Relaxed structures from a DFT study of an adlayer of CH3 on Rh(211)

They can include metastable forms and reference structures, such as a clean host or a free molecule. Learned potentials proposed many of the starting structures, and made any amorphous part.

A slab (CH3Rh72), relaxed in rev-vdW-DF2 with the first 36 atoms held:
76
Lattice="10.4379 0 0 -2.0876 10.227 0 0 0 25" pbc="T T F"
Rh 9.394 0.852 6
Rh 7.307 2.557 6
Rh 5.219 4.261 6
Rh 3.131 5.966 6
Rh 1.044 7.67 6
Rh -1.044 9.375 6
Rh 3.479 0 6.778
Rh 1.392 1.704 6.778
Rh -0.696 3.409 6.778
Rh 7.654 5.114 6.778
Rh 5.567 6.818 6.778
Rh 3.479 8.523 6.778
Rh 5.915 0.852 7.556
Rh 3.827 2.557 7.556
Rh 1.74 4.261 7.556
Rh -0.348 5.966 7.556
Rh 8.002 7.67 7.556
Rh 5.915 9.375 7.556
Rh 0 0 8.334
Rh 8.35 1.704 8.334
Rh 6.263 3.409 8.334
Rh 4.175 5.114 8.334
Rh 2.088 6.818 8.334
Rh 0 8.523 8.334
Rh 2.436 0.852 9.112
Rh 0.348 2.557 9.112
Rh 8.698 4.261 9.112
Rh 6.611 5.966 9.112
Rh 4.523 7.67 9.112
Rh 2.436 9.375 9.112
Rh 6.959 0 9.89
Rh 4.871 1.704 9.89
Rh 2.783 3.409 9.89
Rh 0.696 5.114 9.89
Rh -1.392 6.818 9.89
Rh 6.959 8.523 9.89
Rh 9.386 0.839 10.654
Rh 7.295 2.545 10.656
Rh 5.207 4.246 10.655
Rh 3.12 5.951 10.656
Rh 1.032 7.655 10.656
Rh -1.053 9.357 10.657
Rh 1.378 1.681 11.396
Rh 9.721 3.385 11.398
Rh 7.634 5.093 11.395
Rh 5.548 6.793 11.396
Rh 3.461 8.499 11.397
Rh 1.377 10.2 11.398
Rh 5.92 0.855 12.177
Rh 3.834 2.547 12.179
Rh 1.738 4.258 12.177
Rh -0.356 5.97 12.182
Rh 7.985 7.679 12.202
Rh 5.911 9.377 12.186
Rh 0.01 0.008 13.024
Rh 8.346 1.703 13.035
Rh 6.264 3.406 13.039
Rh 4.173 5.107 13.043
Rh 2.084 6.814 13.041
Rh 0.002 8.523 13.04
Rh 2.435 0.843 13.696
Rh 0.346 2.548 13.694
Rh 8.693 4.252 13.695
Rh 6.602 5.946 13.693
Rh 4.5 7.634 13.687
Rh 2.439 9.365 13.698
Rh 4.848 1.657 14.415
Rh 2.752 3.362 14.413
Rh 0.662 5.067 14.414
Rh 9.011 6.769 14.415
Rh 6.943 8.493 14.447
Rh 4.862 10.152 14.46
C 5.978 9.662 16.168
H 6.79 8.86 16.332
H 8.52 0.377 16.505
H 5.166 9.327 16.835

A slab (CH3Rh72), relaxed in rev-vdW-DF2 with the first 36 atoms held:
76
Lattice="10.4379 0 0 -2.0876 10.227 0 0 0 25" pbc="T T F"
Rh 9.394 0.852 6
Rh 7.307 2.557 6
Rh 5.219 4.261 6
Rh 3.131 5.966 6
Rh 1.044 7.67 6
Rh -1.044 9.375 6
Rh 3.479 0 6.778
Rh 1.392 1.704 6.778
Rh -0.696 3.409 6.778
Rh 7.654 5.114 6.778
Rh 5.567 6.818 6.778
Rh 3.479 8.523 6.778
Rh 5.915 0.852 7.556
Rh 3.827 2.557 7.556
Rh 1.74 4.261 7.556
Rh -0.348 5.966 7.556
Rh 8.002 7.67 7.556
Rh 5.915 9.375 7.556
Rh 0 0 8.334
Rh 8.35 1.704 8.334
Rh 6.263 3.409 8.334
Rh 4.175 5.114 8.334
Rh 2.088 6.818 8.334
Rh 0 8.523 8.334
Rh 2.436 0.852 9.112
Rh 0.348 2.557 9.112
Rh 8.698 4.261 9.112
Rh 6.611 5.966 9.112
Rh 4.523 7.67 9.112
Rh 2.436 9.375 9.112
Rh 6.959 0 9.89
Rh 4.871 1.704 9.89
Rh 2.783 3.409 9.89
Rh 0.696 5.114 9.89
Rh -1.392 6.818 9.89
Rh 6.959 8.523 9.89
Rh 9.385 0.835 10.657
Rh 7.298 2.543 10.654
Rh 5.207 4.249 10.656
Rh 3.119 5.951 10.655
Rh 1.032 7.655 10.656
Rh -1.055 9.359 10.656
Rh 1.377 1.677 11.398
Rh 9.728 3.385 11.396
Rh 7.633 5.09 11.399
Rh 5.546 6.798 11.395
Rh 3.461 8.498 11.396
Rh 1.374 10.204 11.397
Rh 5.911 0.855 12.185
Rh 3.832 2.559 12.177
Rh 1.746 4.251 12.179
Rh -0.349 5.963 12.177
Rh 7.994 7.675 12.182
Rh 5.898 9.384 12.202
Rh 0.003 0 13.04
Rh 8.361 1.713 13.025
Rh 6.259 3.407 13.035
Rh 4.177 5.111 13.039
Rh 2.086 6.812 13.043
Rh -0.003 8.518 13.041
Rh 2.44 0.843 13.698
Rh 0.348 2.548 13.696
Rh 8.697 4.253 13.694
Rh 6.606 5.956 13.695
Rh 4.515 7.649 13.693
Rh 2.412 9.338 13.687
Rh 2.761 3.362 14.415
Rh 0.665 5.067 14.413
Rh 9.013 6.772 14.414
Rh 6.924 8.473 14.415
Rh 4.858 10.197 14.446
Rh 4.864 1.629 14.461
C 5.979 1.125 16.166
H 6.79 0.319 16.327
H 6.434 2.065 16.509
H 5.167 0.786 16.829

A slab (CH3Rh72), relaxed in rev-vdW-DF2 with the first 36 atoms held:
76
Lattice="10.4379 0 0 -2.0876 10.227 0 0 0 25" pbc="T T F"
Rh 9.394 0.852 6
Rh 7.307 2.557 6
Rh 5.219 4.261 6
Rh 3.131 5.966 6
Rh 1.044 7.67 6
Rh -1.044 9.375 6
Rh 3.479 0 6.778
Rh 1.392 1.704 6.778
Rh -0.696 3.409 6.778
Rh 7.654 5.114 6.778
Rh 5.567 6.818 6.778
Rh 3.479 8.523 6.778
Rh 5.915 0.852 7.556
Rh 3.827 2.557 7.556
Rh 1.74 4.261 7.556
Rh -0.348 5.966 7.556
Rh 8.002 7.67 7.556
Rh 5.915 9.375 7.556
Rh 0 0 8.334
Rh 8.35 1.704 8.334
Rh 6.263 3.409 8.334
Rh 4.175 5.114 8.334
Rh 2.088 6.818 8.334
Rh 0 8.523 8.334
Rh 2.436 0.852 9.112
Rh 0.348 2.557 9.112
Rh 8.698 4.261 9.112
Rh 6.611 5.966 9.112
Rh 4.523 7.67 9.112
Rh 2.436 9.375 9.112
Rh 6.959 0 9.89
Rh 4.871 1.704 9.89
Rh 2.783 3.409 9.89
Rh 0.696 5.114 9.89
Rh -1.392 6.818 9.89
Rh 6.959 8.523 9.89
Rh 9.386 0.839 10.654
Rh 7.295 2.545 10.656
Rh 5.207 4.246 10.655
Rh 3.12 5.951 10.656
Rh 1.032 7.655 10.656
Rh -1.053 9.358 10.657
Rh 1.378 1.681 11.396
Rh 9.721 3.386 11.398
Rh 7.634 5.093 11.395
Rh 5.548 6.794 11.396
Rh 3.461 8.499 11.397
Rh 1.377 10.2 11.398
Rh 5.92 0.855 12.177
Rh 3.834 2.547 12.179
Rh 1.738 4.259 12.177
Rh -0.356 5.97 12.182
Rh 7.986 7.679 12.202
Rh 5.911 9.377 12.186
Rh 0.011 0.008 13.025
Rh 8.347 1.703 13.035
Rh 6.264 3.406 13.039
Rh 4.173 5.107 13.043
Rh 2.085 6.814 13.041
Rh 0.003 8.523 13.04
Rh 2.435 0.843 13.696
Rh 0.347 2.548 13.694
Rh 8.694 4.252 13.695
Rh 6.603 5.946 13.693
Rh 4.5 7.634 13.687
Rh 2.439 9.365 13.698
Rh 4.848 1.658 14.415
Rh 2.753 3.362 14.413
Rh 0.663 5.068 14.414
Rh 9.012 6.769 14.415
Rh 6.944 8.493 14.447
Rh 4.862 10.153 14.46
C 5.974 9.651 16.169
H 6.781 8.844 16.332
H 8.519 0.364 16.51
H 5.158 9.317 16.83

A slab (CH3Rh72), relaxed in rev-vdW-DF2 with the first 36 atoms held:
76
Lattice="10.4379 0 0 -2.0876 10.227 0 0 0 25" pbc="T T F"
Rh 9.394 0.852 6
Rh 7.307 2.557 6
Rh 5.219 4.261 6
Rh 3.131 5.966 6
Rh 1.044 7.67 6
Rh -1.044 9.375 6
Rh 3.479 0 6.778
Rh 1.392 1.704 6.778
Rh -0.696 3.409 6.778
Rh 7.654 5.114 6.778
Rh 5.567 6.818 6.778
Rh 3.479 8.523 6.778
Rh 5.915 0.852 7.556
Rh 3.827 2.557 7.556
Rh 1.74 4.261 7.556
Rh -0.348 5.966 7.556
Rh 8.002 7.67 7.556
Rh 5.915 9.375 7.556
Rh 0 0 8.334
Rh 8.35 1.704 8.334
Rh 6.263 3.409 8.334
Rh 4.175 5.114 8.334
Rh 2.088 6.818 8.334
Rh 0 8.523 8.334
Rh 2.436 0.852 9.112
Rh 0.348 2.557 9.112
Rh 8.698 4.261 9.112
Rh 6.611 5.966 9.112
Rh 4.523 7.67 9.112
Rh 2.436 9.375 9.112
Rh 6.959 0 9.89
Rh 4.871 1.704 9.89
Rh 2.783 3.409 9.89
Rh 0.696 5.114 9.89
Rh -1.392 6.818 9.89
Rh 6.959 8.523 9.89
Rh 9.384 0.84 10.656
Rh 7.295 2.547 10.658
Rh 5.211 4.251 10.656
Rh 3.124 5.952 10.659
Rh 1.034 7.658 10.656
Rh -1.051 9.366 10.655
Rh 1.372 1.68 11.394
Rh 9.718 3.389 11.396
Rh 7.628 5.094 11.411
Rh 5.554 6.788 11.411
Rh 3.464 8.495 11.396
Rh 1.372 10.203 11.394
Rh 5.912 0.849 12.175
Rh 3.825 2.553 12.176
Rh 1.737 4.258 12.175
Rh -0.354 5.967 12.172
Rh 7.991 7.656 12.181
Rh 5.917 9.369 12.172
Rh 8.351 1.701 13.04
Rh 6.258 3.401 13.031
Rh 4.168 5.107 13.031
Rh 2.084 6.818 13.04
Rh -0.006 8.518 13.042
Rh 8.348 10.22 13.042
Rh 2.424 0.839 13.693
Rh 0.34 2.545 13.693
Rh 8.695 4.25 13.69
Rh 4.513 7.665 13.69
Rh 2.426 9.365 13.693
Rh 6.589 5.94 13.812
Rh 4.832 1.659 14.413
Rh 2.747 3.362 14.412
Rh 0.667 5.069 14.409
Rh 9.031 6.783 14.416
Rh 6.927 8.501 14.415
Rh 4.833 10.189 14.409
C 6.269 5.547 15.84
H 5.625 4.656 15.891
H 7.23 5.348 16.338
H 5.767 6.406 16.308

A slab (CH3Rh72), relaxed in rev-vdW-DF2 with the first 36 atoms held:
76
Lattice="10.4379 0 0 -2.0876 10.227 0 0 0 25" pbc="T T F"
Rh 9.394 0.852 6
Rh 7.307 2.557 6
Rh 5.219 4.261 6
Rh 3.131 5.966 6
Rh 1.044 7.67 6
Rh -1.044 9.375 6
Rh 3.479 0 6.778
Rh 1.392 1.704 6.778
Rh -0.696 3.409 6.778
Rh 7.654 5.114 6.778
Rh 5.567 6.818 6.778
Rh 3.479 8.523 6.778
Rh 5.915 0.852 7.556
Rh 3.827 2.557 7.556
Rh 1.74 4.261 7.556
Rh -0.348 5.966 7.556
Rh 8.002 7.67 7.556
Rh 5.915 9.375 7.556
Rh 0 0 8.334
Rh 8.35 1.704 8.334
Rh 6.263 3.409 8.334
Rh 4.175 5.114 8.334
Rh 2.088 6.818 8.334
Rh 0 8.523 8.334
Rh 2.436 0.852 9.112
Rh 0.348 2.557 9.112
Rh 8.698 4.261 9.112
Rh 6.611 5.966 9.112
Rh 4.523 7.67 9.112
Rh 2.436 9.375 9.112
Rh 6.959 0 9.89
Rh 4.871 1.704 9.89
Rh 2.783 3.409 9.89
Rh 0.696 5.114 9.89
Rh -1.392 6.818 9.89
Rh 6.959 8.523 9.89
Rh 9.383 0.841 10.66
Rh 7.297 2.544 10.659
Rh 5.208 4.251 10.655
Rh 3.122 5.952 10.654
Rh 1.033 7.658 10.654
Rh -1.051 9.362 10.655
Rh 1.373 1.68 11.393
Rh 9.729 3.392 11.385
Rh 7.634 5.09 11.392
Rh 5.537 6.801 11.416
Rh 3.458 8.497 11.405
Rh 1.382 10.194 11.417
Rh 5.915 0.85 12.18
Rh 3.825 2.554 12.172
Rh 1.736 4.257 12.175
Rh -0.351 5.961 12.175
Rh 8 7.667 12.172
Rh 5.914 9.374 12.18
Rh 0.001 0.002 13.041
Rh 8.347 1.701 13.048
Rh 6.264 3.41 13.041
Rh 4.174 5.107 13.039
Rh 2.07 6.796 13.015
Rh -0.006 8.52 13.039
Rh 2.425 0.846 13.692
Rh 0.335 2.544 13.691
Rh 8.688 4.246 13.691
Rh 6.607 5.954 13.692
Rh 4.521 7.642 13.736
Rh 2.409 9.367 13.737
Rh 4.822 1.708 14.411
Rh 2.743 3.37 14.412
Rh 0.653 5.06 14.413
Rh 9.017 6.771 14.412
Rh 6.973 8.475 14.411
Rh 4.856 10.208 14.419
C 3.604 8.67 15.564
H 3.9 7.62 15.814
H 2.52 8.744 15.828
H 4.151 9.332 16.283

A slab (C3H9Rh72), relaxed in rev-vdW-DF2 with the first 36 atoms held:
84
Lattice="10.4379 0 0 -2.0876 10.227 0 0 0 25" pbc="T T F"
Rh 9.394 0.852 6
Rh 7.307 2.557 6
Rh 5.219 4.261 6
Rh 3.131 5.966 6
Rh 1.044 7.67 6
Rh -1.044 9.375 6
Rh 3.479 0 6.778
Rh 1.392 1.704 6.778
Rh -0.696 3.409 6.778
Rh 7.654 5.114 6.778
Rh 5.567 6.818 6.778
Rh 3.479 8.523 6.778
Rh 5.915 0.852 7.556
Rh 3.827 2.557 7.556
Rh 1.74 4.261 7.556
Rh -0.348 5.966 7.556
Rh 8.002 7.67 7.556
Rh 5.915 9.375 7.556
Rh 0 0 8.334
Rh 8.35 1.704 8.334
Rh 6.263 3.409 8.334
Rh 4.175 5.114 8.334
Rh 2.088 6.818 8.334
Rh 0 8.523 8.334
Rh 2.436 0.852 9.112
Rh 0.348 2.557 9.112
Rh 8.698 4.261 9.112
Rh 6.611 5.966 9.112
Rh 4.523 7.67 9.112
Rh 2.436 9.375 9.112
Rh 6.959 0 9.89
Rh 4.871 1.704 9.89
Rh 2.783 3.409 9.89
Rh 0.696 5.114 9.89
Rh -1.392 6.818 9.89
Rh 6.959 8.523 9.89
Rh 9.384 0.835 10.656
Rh 7.296 2.54 10.65
Rh 5.209 4.245 10.655
Rh 3.121 5.949 10.65
Rh 1.033 7.654 10.656
Rh -1.054 9.358 10.65
Rh 1.377 1.678 11.403
Rh 9.729 3.391 11.399
Rh 7.64 5.087 11.403
Rh 5.554 6.8 11.399
Rh 3.464 8.496 11.403
Rh 1.379 10.209 11.399
Rh 5.915 0.854 12.191
Rh 3.818 2.572 12.204
Rh 1.74 4.263 12.191
Rh -0.357 5.981 12.204
Rh 8.003 7.672 12.191
Rh 5.906 9.39 12.204
Rh 8.361 1.711 13.023
Rh 6.264 3.407 13.035
Rh 4.186 5.12 13.023
Rh 2.088 6.816 13.036
Rh 0.011 8.529 13.023
Rh -2.087 10.225 13.036
Rh 2.446 0.835 13.698
Rh 0.335 2.522 13.691
Rh 8.709 4.244 13.697
Rh 6.597 5.931 13.69
Rh 4.533 7.653 13.697
Rh 2.422 9.34 13.69
Rh 4.873 10.195 14.45
Rh 4.873 1.624 14.463
Rh 2.785 3.377 14.45
Rh 0.697 5.033 14.463
Rh 9.048 6.787 14.45
Rh 6.96 8.442 14.462
C 5.984 1.137 16.174
C 1.808 4.546 16.174
C 8.072 7.956 16.174
H 6.8 0.336 16.331
H 2.627 3.748 16.331
H 8.889 7.156 16.331
H 6.438 2.08 16.513
H 2.259 5.49 16.515
H 8.525 8.899 16.513
H 5.177 0.798 16.844
H 1.002 4.204 16.843
H 7.265 7.616 16.843

A slab (C3H9Rh72), relaxed in rev-vdW-DF2 with the first 36 atoms held:
84
Lattice="10.4379 0 0 -2.0876 10.227 0 0 0 25" pbc="T T F"
Rh 9.394 0.852 6
Rh 7.307 2.557 6
Rh 5.219 4.261 6
Rh 3.131 5.966 6
Rh 1.044 7.67 6
Rh -1.044 9.375 6
Rh 3.479 0 6.778
Rh 1.392 1.704 6.778
Rh -0.696 3.409 6.778
Rh 7.654 5.114 6.778
Rh 5.567 6.818 6.778
Rh 3.479 8.523 6.778
Rh 5.915 0.852 7.556
Rh 3.827 2.557 7.556
Rh 1.74 4.261 7.556
Rh -0.348 5.966 7.556
Rh 8.002 7.67 7.556
Rh 5.915 9.375 7.556
Rh 0 0 8.334
Rh 8.35 1.704 8.334
Rh 6.263 3.409 8.334
Rh 4.175 5.114 8.334
Rh 2.088 6.818 8.334
Rh 0 8.523 8.334
Rh 2.436 0.852 9.112
Rh 0.348 2.557 9.112
Rh 8.698 4.261 9.112
Rh 6.611 5.966 9.112
Rh 4.523 7.67 9.112
Rh 2.436 9.375 9.112
Rh 6.959 0 9.89
Rh 4.871 1.704 9.89
Rh 2.783 3.409 9.89
Rh 0.696 5.114 9.89
Rh -1.392 6.818 9.89
Rh 6.959 8.523 9.89
Rh 7.295 2.541 10.649
Rh 9.383 0.836 10.655
Rh 5.208 4.247 10.655
Rh 3.119 5.951 10.65
Rh 1.031 7.654 10.656
Rh -1.054 9.359 10.652
Rh 1.376 1.68 11.404
Rh 9.727 3.391 11.399
Rh 7.639 5.09 11.402
Rh 5.549 6.798 11.402
Rh 3.466 8.501 11.4
Rh 1.376 10.209 11.401
Rh 5.912 0.854 12.191
Rh 3.837 2.569 12.181
Rh 1.745 4.259 12.192
Rh -0.351 5.964 12.23
Rh 8.002 7.675 12.193
Rh 5.907 9.389 12.203
Rh 10.436 -0.001 13.035
Rh 8.36 1.711 13.023
Rh 6.259 3.408 13.034
Rh 4.176 5.109 13.034
Rh 2.098 6.829 13.025
Rh 0.01 8.534 13.025
Rh 2.444 0.855 13.703
Rh 0.327 2.528 13.691
Rh 8.687 4.24 13.694
Rh 6.591 5.935 13.69
Rh 4.525 7.659 13.697
Rh 2.418 9.346 13.691
Rh 0.684 5.084 14.449
Rh 4.863 10.205 14.449
Rh 4.866 1.637 14.46
Rh 2.729 3.381 14.461
Rh 9.029 6.79 14.45
Rh 6.947 8.45 14.464
C 5.992 1.161 16.17
C 2.028 4.379 16.173
C 8.05 7.952 16.177
H 6.802 0.358 16.337
H 1.074 5.002 16.341
H 8.862 7.149 16.334
H 6.449 2.106 16.5
H 2.857 5.021 16.506
H 8.505 8.893 16.521
H 5.179 0.834 16.84
H 1.876 3.513 16.838
H 7.239 7.613 16.842

A slab (C3H9Rh72), relaxed in rev-vdW-DF2 with the first 36 atoms held:
84
Lattice="10.4379 0 0 -2.0876 10.227 0 0 0 25" pbc="T T F"
Rh 9.394 0.852 6
Rh 7.307 2.557 6
Rh 5.219 4.261 6
Rh 3.131 5.966 6
Rh 1.044 7.67 6
Rh -1.044 9.375 6
Rh 3.479 0 6.778
Rh 1.392 1.704 6.778
Rh -0.696 3.409 6.778
Rh 7.654 5.114 6.778
Rh 5.567 6.818 6.778
Rh 3.479 8.523 6.778
Rh 5.915 0.852 7.556
Rh 3.827 2.557 7.556
Rh 1.74 4.261 7.556
Rh -0.348 5.966 7.556
Rh 8.002 7.67 7.556
Rh 5.915 9.375 7.556
Rh 0 0 8.334
Rh 8.35 1.704 8.334
Rh 6.263 3.409 8.334
Rh 4.175 5.114 8.334
Rh 2.088 6.818 8.334
Rh 0 8.523 8.334
Rh 2.436 0.852 9.112
Rh 0.348 2.557 9.112
Rh 8.698 4.261 9.112
Rh 6.611 5.966 9.112
Rh 4.523 7.67 9.112
Rh 2.436 9.375 9.112
Rh 6.959 0 9.89
Rh 4.871 1.704 9.89
Rh 2.783 3.409 9.89
Rh 0.696 5.114 9.89
Rh -1.392 6.818 9.89
Rh 6.959 8.523 9.89
Rh -1.055 9.359 10.649
Rh 9.383 0.838 10.655
Rh 7.294 2.542 10.65
Rh 5.206 4.245 10.656
Rh 3.121 5.95 10.652
Rh 1.033 7.654 10.655
Rh 1.376 1.681 11.402
Rh 9.725 3.389 11.402
Rh 7.641 5.092 11.4
Rh 5.551 6.8 11.401
Rh 3.464 8.498 11.404
Rh 1.376 10.209 11.399
Rh 5.92 0.85 12.192
Rh 3.825 2.555 12.23
Rh 1.74 4.266 12.193
Rh -0.356 5.98 12.203
Rh 8 7.672 12.191
Rh 5.924 9.386 12.181
Rh 8.352 1.7 13.034
Rh 6.273 3.42 13.025
Rh 4.185 5.125 13.024
Rh 2.086 6.818 13.035
Rh 0.01 8.529 13.023
Rh 8.347 10.226 13.035
Rh 2.425 0.832 13.694
Rh 0.329 2.526 13.69
Rh 8.701 4.25 13.697
Rh 6.594 5.937 13.692
Rh 4.532 7.673 13.703
Rh 2.415 9.347 13.691
Rh 4.859 1.675 14.449
Rh 2.767 3.382 14.45
Rh 9.038 6.796 14.449
Rh 0.685 5.041 14.463
Rh 6.954 8.456 14.461
Rh 4.817 10.199 14.461
C 6.2 0.967 16.174
C 1.793 4.552 16.175
C 8.082 7.981 16.17
H 5.247 1.593 16.341
H 2.605 3.748 16.333
H 8.89 7.177 16.337
H 7.03 1.606 16.509
H 2.249 5.494 16.514
H 8.541 8.925 16.497
H 6.044 0.101 16.838
H 0.983 4.216 16.844
H 7.27 7.657 16.842

A slab (C3H9Rh72), relaxed in rev-vdW-DF2 with the first 36 atoms held:
84
Lattice="10.4379 0 0 -2.0876 10.227 0 0 0 25" pbc="T T F"
Rh 9.394 0.852 6
Rh 7.307 2.557 6
Rh 5.219 4.261 6
Rh 3.131 5.966 6
Rh 1.044 7.67 6
Rh -1.044 9.375 6
Rh 3.479 0 6.778
Rh 1.392 1.704 6.778
Rh -0.696 3.409 6.778
Rh 7.654 5.114 6.778
Rh 5.567 6.818 6.778
Rh 3.479 8.523 6.778
Rh 5.915 0.852 7.556
Rh 3.827 2.557 7.556
Rh 1.74 4.261 7.556
Rh -0.348 5.966 7.556
Rh 8.002 7.67 7.556
Rh 5.915 9.375 7.556
Rh 0 0 8.334
Rh 8.35 1.704 8.334
Rh 6.263 3.409 8.334
Rh 4.175 5.114 8.334
Rh 2.088 6.818 8.334
Rh 0 8.523 8.334
Rh 2.436 0.852 9.112
Rh 0.348 2.557 9.112
Rh 8.698 4.261 9.112
Rh 6.611 5.966 9.112
Rh 4.523 7.67 9.112
Rh 2.436 9.375 9.112
Rh 6.959 0 9.89
Rh 4.871 1.704 9.89
Rh 2.783 3.409 9.89
Rh 0.696 5.114 9.89
Rh -1.392 6.818 9.89
Rh 6.959 8.523 9.89
Rh 7.297 2.54 10.65
Rh 9.384 0.835 10.655
Rh 5.209 4.245 10.655
Rh 3.121 5.949 10.65
Rh 1.034 7.654 10.656
Rh -1.054 9.358 10.65
Rh 1.377 1.678 11.403
Rh 9.729 3.391 11.399
Rh 7.639 5.087 11.403
Rh 5.554 6.8 11.399
Rh 3.465 8.496 11.403
Rh 1.379 10.209 11.399
Rh 5.916 0.854 12.191
Rh 3.818 2.572 12.203
Rh 1.74 4.263 12.191
Rh -0.357 5.981 12.204
Rh 8.003 7.672 12.191
Rh 5.906 9.39 12.204
Rh 8.362 1.711 13.023
Rh 6.264 3.407 13.036
Rh 4.187 5.12 13.023
Rh 2.088 6.816 13.036
Rh 0.012 8.529 13.023
Rh -2.087 10.225 13.035
Rh 2.446 0.836 13.697
Rh 0.335 2.522 13.69
Rh 8.708 4.244 13.697
Rh 6.598 5.932 13.69
Rh 4.534 7.654 13.697
Rh 2.423 9.341 13.691
Rh 2.785 3.378 14.45
Rh 4.874 10.197 14.45
Rh 4.874 1.625 14.461
Rh 0.697 5.032 14.463
Rh 9.047 6.785 14.45
Rh 6.96 8.442 14.463
C 5.987 1.143 16.171
C 1.811 4.546 16.173
C 8.072 7.954 16.175
H 6.802 0.34 16.329
H 2.63 3.747 16.329
H 8.892 7.157 16.331
H 6.444 2.086 16.506
H 2.262 5.489 16.513
H 8.521 8.898 16.515
H 5.179 0.808 16.842
H 1.005 4.204 16.843
H 7.266 7.61 16.844

A slab (C6H18Rh72), relaxed in rev-vdW-DF2 with the first 36 atoms held:
96
Lattice="10.4379 0 0 -2.0876 10.227 0 0 0 25" pbc="T T F"
Rh 9.394 0.852 6
Rh 7.307 2.557 6
Rh 5.219 4.261 6
Rh 3.131 5.966 6
Rh 1.044 7.67 6
Rh -1.044 9.375 6
Rh 3.479 0 6.778
Rh 1.392 1.704 6.778
Rh -0.696 3.409 6.778
Rh 7.654 5.114 6.778
Rh 5.567 6.818 6.778
Rh 3.479 8.523 6.778
Rh 5.915 0.852 7.556
Rh 3.827 2.557 7.556
Rh 1.74 4.261 7.556
Rh -0.348 5.966 7.556
Rh 8.002 7.67 7.556
Rh 5.915 9.375 7.556
Rh 0 0 8.334
Rh 8.35 1.704 8.334
Rh 6.263 3.409 8.334
Rh 4.175 5.114 8.334
Rh 2.088 6.818 8.334
Rh 0 8.523 8.334
Rh 2.436 0.852 9.112
Rh 0.348 2.557 9.112
Rh 8.698 4.261 9.112
Rh 6.611 5.966 9.112
Rh 4.523 7.67 9.112
Rh 2.436 9.375 9.112
Rh 6.959 0 9.89
Rh 4.871 1.704 9.89
Rh 2.783 3.409 9.89
Rh 0.696 5.114 9.89
Rh -1.392 6.818 9.89
Rh 6.959 8.523 9.89
Rh 9.389 0.842 10.649
Rh 7.305 2.551 10.65
Rh 5.214 4.251 10.649
Rh 3.13 5.96 10.65
Rh 1.038 7.66 10.649
Rh -1.045 9.369 10.65
Rh 1.375 1.68 11.423
Rh 9.731 3.39 11.419
Rh 7.638 5.089 11.422
Rh 5.555 6.799 11.419
Rh 3.462 8.498 11.423
Rh 1.38 10.208 11.419
Rh 5.903 0.839 12.19
Rh 3.816 2.568 12.193
Rh 1.728 4.248 12.189
Rh -0.359 5.977 12.193
Rh 7.99 7.657 12.189
Rh 5.904 9.386 12.193
Rh 8.354 1.705 13.006
Rh 6.258 3.397 13.015
Rh 4.179 5.114 13.005
Rh 2.083 6.806 13.015
Rh 0.003 8.524 13.005
Rh 8.346 10.215 13.015
Rh 2.448 0.845 13.692
Rh 8.71 4.253 13.692
Rh 4.535 7.662 13.692
Rh 0.312 2.498 13.824
Rh 6.575 5.905 13.824
Rh 2.399 9.315 13.824
Rh 2.802 3.398 14.448
Rh -1.373 6.806 14.448
Rh 4.89 10.215 14.448
Rh 4.893 1.657 14.457
Rh 0.718 5.065 14.457
Rh 6.981 8.473 14.457
H 9.711 1.075 15.814
C -0.128 1.997 15.802
H 5.547 4.47 15.81
C 6.139 5.396 15.801
H 1.331 7.907 15.809
C 1.957 8.811 15.801
C 6.101 1.287 16.134
C 1.926 4.704 16.134
C 8.189 8.105 16.135
H 6.883 0.455 16.311
H 0.82 1.847 16.341
H 9.739 2.823 16.255
H 2.712 3.875 16.311
H 7.087 5.251 16.341
H 5.561 6.216 16.254
H -1.47 7.271 16.313
H 2.904 8.626 16.331
H 1.415 9.649 16.264
H 6.612 2.225 16.396
H 2.435 5.644 16.391
H -1.735 9.042 16.395
H 5.311 1.027 16.86
H 1.139 4.444 16.863
H 7.398 7.849 16.861
